Relaxed point defects in MgTePt (F-43m)

Each is one defect in a periodic cell, named by the atoms that it adds and removes. Nearby atoms may have rearranged, and its site needn't be the most stable one. Unless it was free, the lattice is the bulk crystal's, which may come from another functional.

One Mg vacancy (Mg15Pt16Te16), relaxed in r2SCAN:
47
Lattice="-6.3544 6.3544 -6.3544 6.3544 6.3544 -6.3544 6.3544 -6.3544 -6.3544" pbc="T T T"
Mg 3.179 3.179 -12.687
Te 6.354 3.177 -12.709
Te 3.177 6.354 -12.709
Pt 7.961 1.569 -11.139
Pt 4.785 4.785 -11.103
Pt 1.569 7.961 -11.139
Pt 1.669 1.669 -11.039
Te 0 0 -9.609
Mg 3.179 0.021 -9.53
Te 6.354 0 -9.532
Mg 9.53 -0.021 -9.53
Mg 0.021 3.179 -9.53
Te 3.196 3.196 -9.513
Mg 6.376 3.175 -9.533
Te 0 6.354 -9.532
Mg 3.175 6.376 -9.533
Mg -0.021 9.53 -9.53
Pt 1.569 -1.569 -7.961
Pt -1.569 1.569 -7.961
Pt 7.924 -1.606 -7.924
Pt 4.785 1.606 -7.924
Pt 1.606 4.785 -7.924
Pt -1.606 7.924 -7.924
Te 6.354 -3.255 -6.354
Mg 3.175 -3.175 -6.376
Mg 0 0 -6.354
Te 3.177 0 -6.354
Mg 6.354 0 -6.354
Mg -3.175 3.175 -6.376
Te 0 3.177 -6.354
Te 6.354 3.255 -6.354
Te -3.255 6.354 -6.354
Mg 0 6.354 -6.354
Te 3.255 6.354 -6.354
Mg 3.175 3.175 -6.333
Pt 4.785 -1.606 -4.785
Pt -1.606 4.785 -4.785
Pt 1.569 1.569 -4.748
Pt 4.685 4.685 -4.685
Te 3.196 -3.196 -3.196
Mg 3.179 -0.021 -3.179
Te -3.196 3.196 -3.196
Mg -0.021 3.179 -3.179
Te 3.158 3.158 -3.158
Te 0 0 -3.1
Pt 1.669 -1.669 -1.669
Pt -1.669 1.669 -1.669
